Relaxed structures: Fd-3m Si(110) on Pnma LaGaO3(001)

2 cells of Si(110) on 1 of LaGaO3(001), with [001] along [100]; the film is strained by +1.2% and +1.1% in the plane and −0.5% along its normal. The learned potential PET-MAD placed the film on the substrate, for up to three pairs of terminations. DFT then relaxed up to 6 Å on each side of the interface, with the rest of the substrate held and the rest of the film rigid, and the same atoms of each slab alone.

The interface (Ga14H4La14O42Si48), relaxed in r2SCAN+rVV10:
122
Lattice="5.4908 0 0 0 7.7711 0 0 0 56" pbc="T T F"
O 4.547 0.043 6.815
O 4.545 3.844 6.815
O 2.488 5.83 7.424
La 0.047 1.947 7.735
La 5.476 5.832 7.738
Ga 2.943 3.956 7.82
Ga 2.944 7.705 7.821
O 2.627 1.942 7.88
O 1.28 4.029 8.972
O 1.281 7.627 8.975
O 3.949 4.169 9.422
O 3.951 7.482 9.42
O 5.372 1.943 10.148
Ga 0.012 0.014 10.534
La 2.821 1.944 10.502
Ga 0.012 3.873 10.535
La 2.604 5.829 10.518
O 0.125 5.828 10.876
O 1.51 0.305 11.774
O 1.51 3.58 11.774
O 4.265 0.287 12.061
O 4.265 3.599 12.061
O 2.795 5.828 12.913
Ga 2.745 0 13.294
La 0.122 1.943 13.266
Ga 2.745 3.886 13.294
La 5.369 5.828 13.322
O 2.696 1.943 13.676
O 1.226 4.173 14.527
O 1.226 7.484 14.527
O 3.972 4.173 14.816
O 3.972 7.484 14.816
O 5.441 1.943 15.668
Ga 0 0 16.049
Ga 0 3.886 16.049
La 2.624 5.828 16.021
La 2.867 1.943 16.078
O 0.05 5.828 16.431
O 1.519 0.287 17.283
O 1.519 3.599 17.283
O 4.265 0.287 17.571
O 4.265 3.599 17.571
O 2.795 5.828 18.423
Ga 2.745 0 18.804
La 0.122 1.943 18.776
Ga 2.745 3.886 18.804
La 5.369 5.828 18.833
O 2.696 1.943 19.186
O 1.202 4.143 19.979
O 1.202 7.514 19.978
O 3.973 4.093 20.359
O 3.973 7.564 20.359
O 5.46 1.943 21.303
La 2.642 5.828 21.479
La 2.888 1.943 21.588
Ga 0.042 3.899 21.563
Ga 0.042 7.757 21.563
O 0.016 5.828 21.832
O 1.656 0.102 22.645
O 1.657 3.784 22.645
O 4.53 0.132 23.32
O 4.53 3.752 23.32
O 2.807 5.828 23.901
O 2.711 1.942 24.131
Ga 2.836 0.001 24.182
Ga 2.836 3.884 24.182
La 0.169 5.827 24.312
La 0.259 1.942 24.429
O 1.433 3.958 25.523
O 1.434 7.694 25.522
Si 3.702 1.936 26.898
Si 3.723 5.822 26.892
Si 2.321 3.899 27.034
Si 2.321 7.746 27.034
Si 4.977 1.937 28.874
Si 0.847 3.877 28.866
Si 4.993 5.824 28.87
Si 0.849 7.769 28.866
Si 3.617 1.938 30.789
Si 2.255 3.879 30.772
Si 3.615 5.822 30.781
Si 2.256 7.767 30.772
Si 5.006 1.936 32.693
Si 0.876 3.879 32.692
Si 5.006 5.821 32.693
Si 0.876 7.764 32.692
Si 3.621 1.936 34.603
Si 2.26 3.878 34.604
Si 3.621 5.822 34.603
Si 2.26 7.764 34.604
Si 5.006 1.936 36.515
Si 0.876 3.879 36.514
Si 5.006 5.821 36.515
Si 0.876 7.764 36.514
Si 3.621 1.936 38.425
Si 2.26 3.878 38.426
Si 3.621 5.822 38.425
Si 2.26 7.764 38.426
Si 5.006 1.936 40.337
Si 0.876 3.879 40.337
Si 5.006 5.821 40.337
Si 0.876 7.764 40.337
Si 3.621 1.936 42.248
Si 2.26 3.878 42.248
Si 3.621 5.822 42.248
Si 2.26 7.764 42.248
Si 5.007 1.941 44.151
Si 0.873 3.883 44.151
Si 5.007 5.826 44.151
Si 0.873 7.769 44.151
Si 2.265 0 46.052
Si 3.616 1.944 46.052
Si 2.265 3.886 46.052
Si 3.616 5.829 46.052
Si 0.858 0.006 47.933
Si 5.021 1.948 47.933
Si 0.858 3.892 47.933
Si 5.021 5.833 47.933
H 1.702 0.007 49.166
H 4.179 1.948 49.168
H 1.702 3.893 49.166
H 4.179 5.834 49.168

The strained slab of Fd-3m Si(110) alone (H4Si48), relaxed in r2SCAN+rVV10:
52
Lattice="5.4908 0 0 0 7.7711 0 0 0 35.84" pbc="T T F"
Si 2.166 3.87 6.737
Si 2.166 7.756 6.736
Si 3.282 1.928 7.407
Si 3.283 5.813 7.405
Si 5.096 1.926 8.814
Si 0.934 3.869 8.764
Si 5.097 5.812 8.813
Si 0.934 7.755 8.764
Si 3.642 1.926 10.713
Si 2.28 3.869 10.7
Si 3.643 5.812 10.712
Si 2.28 7.754 10.701
Si 5.038 1.926 12.624
Si 0.908 3.869 12.623
Si 5.038 5.811 12.624
Si 0.908 7.755 12.623
Si 3.654 1.926 14.535
Si 2.293 3.869 14.535
Si 3.654 5.812 14.535
Si 2.293 7.754 14.535
Si 5.038 1.926 16.446
Si 0.908 3.869 16.446
Si 5.038 5.811 16.446
Si 0.908 7.755 16.446
Si 3.654 1.926 18.357
Si 2.293 3.869 18.357
Si 3.654 5.812 18.357
Si 2.293 7.754 18.357
Si 5.038 1.926 20.268
Si 0.908 3.869 20.268
Si 5.038 5.811 20.268
Si 0.908 7.755 20.268
Si 3.654 1.926 22.179
Si 2.293 3.869 22.179
Si 3.654 5.812 22.179
Si 2.293 7.754 22.179
Si 5.04 1.931 24.082
Si 0.905 3.874 24.082
Si 5.04 5.817 24.082
Si 0.905 7.759 24.082
Si 3.648 1.934 25.984
Si 2.297 3.876 25.983
Si 3.648 5.82 25.984
Si 2.297 7.762 25.983
Si 5.054 1.938 27.864
Si 0.89 3.882 27.864
Si 5.054 5.823 27.864
Si 0.89 7.768 27.864
H 4.211 1.939 29.1
H 1.734 3.884 29.098
H 4.211 5.824 29.1
H 1.734 7.769 29.098

The interface (Ga14H4La14O42Si48), relaxed in r2SCAN+rVV10:
122
Lattice="5.4908 0 0 0 7.7711 0 0 0 56" pbc="T T F"
O 0.704 3.737 6.834
O 4.388 7.751 6.808
O 2.873 5.605 7.494
Ga 2.332 3.85 7.797
La 5.309 5.69 7.797
La 5.369 1.809 7.851
Ga 2.888 7.601 7.862
O 2.819 2.04 7.996
O 1.222 7.546 8.706
O 4.173 4.099 9.348
O 1.477 4.109 9.445
O 3.905 7.564 9.506
O 0.019 1.887 10.271
La 2.812 2.017 10.584
La 2.698 5.786 10.622
Ga 5.462 0.005 10.691
Ga 0.026 3.872 10.662
O 0.095 5.875 10.987
O 1.559 0.274 11.816
O 1.473 3.578 11.984
O 4.265 0.287 12.174
O 4.265 3.599 12.174
O 2.795 5.828 13.026
Ga 2.745 0 13.408
La 0.122 1.943 13.38
Ga 2.745 3.886 13.408
La 5.369 5.828 13.436
O 2.696 1.943 13.789
O 1.226 4.173 14.641
O 1.226 7.484 14.641
O 3.972 4.173 14.93
O 3.972 7.484 14.93
O 5.441 1.943 15.781
La 2.624 5.828 16.135
Ga 0 0 16.163
La 2.867 1.943 16.191
Ga 0 3.886 16.163
O 0.05 5.828 16.545
O 1.519 0.287 17.396
O 1.519 3.599 17.396
O 4.265 0.287 17.685
O 4.265 3.599 17.685
O 2.795 5.828 18.537
Ga 2.745 0 18.918
La 0.122 1.943 18.89
Ga 2.745 3.886 18.918
La 5.369 5.828 18.947
O 2.696 1.943 19.3
O 1.19 7.486 20.072
O 1.313 4.199 20.227
O 4.058 4.021 20.357
O 3.947 7.664 20.48
O 0.238 1.967 21.424
Ga 0.057 0.018 21.635
La 2.744 5.775 21.637
La 2.841 1.923 21.714
Ga 0.005 3.907 21.67
O 5.281 5.848 21.851
O 1.644 7.631 22.755
O 4.164 3.56 23.104
O 1.349 4.067 23.145
O 4.478 0.348 23.314
O 3.139 5.867 24.105
O 2.407 1.882 24.151
Ga 2.823 0.036 24.303
La 0.093 5.966 24.259
La 0.116 2.158 24.512
Ga 2.81 3.917 24.485
O 1.524 7.344 25.686
O 4.809 4.377 25.774
Si 3.869 1.14 26.927
Si 2.471 3.117 26.982
Si 2.512 7.015 27.042
Si 3.88 4.924 27.091
Si 5.208 1.131 28.863
Si 1.042 3.087 28.862
Si 1.108 6.976 28.922
Si 5.247 5.059 28.961
Si 3.858 1.15 30.795
Si 2.474 3.079 30.766
Si 3.823 5.031 30.825
Si 2.498 6.988 30.817
Si 5.237 1.153 32.712
Si 1.106 3.096 32.712
Si 5.237 5.039 32.712
Si 1.106 6.982 32.712
Si 3.852 1.153 34.623
Si 2.491 3.096 34.623
Si 3.852 5.039 34.623
Si 2.491 6.981 34.623
Si 5.237 1.153 36.535
Si 1.106 3.096 36.534
Si 5.237 5.039 36.535
Si 1.106 6.982 36.534
Si 3.852 1.153 38.445
Si 2.491 3.096 38.446
Si 3.852 5.039 38.445
Si 2.491 6.981 38.446
Si 5.237 1.153 40.357
Si 1.106 3.096 40.356
Si 5.237 5.039 40.357
Si 1.106 6.982 40.356
Si 3.852 1.153 42.267
Si 2.491 3.096 42.268
Si 3.852 5.039 42.267
Si 2.491 6.981 42.268
Si 5.238 1.158 44.171
Si 1.104 3.101 44.17
Si 5.238 5.044 44.171
Si 1.104 6.986 44.17
Si 3.846 1.161 46.072
Si 2.495 3.103 46.072
Si 3.846 5.047 46.072
Si 2.495 6.989 46.072
Si 5.252 1.165 47.953
Si 1.088 3.109 47.952
Si 5.252 5.051 47.953
Si 1.088 6.995 47.952
H 4.409 1.166 49.188
H 1.933 3.111 49.186
H 4.409 5.051 49.188
H 1.933 6.996 49.186
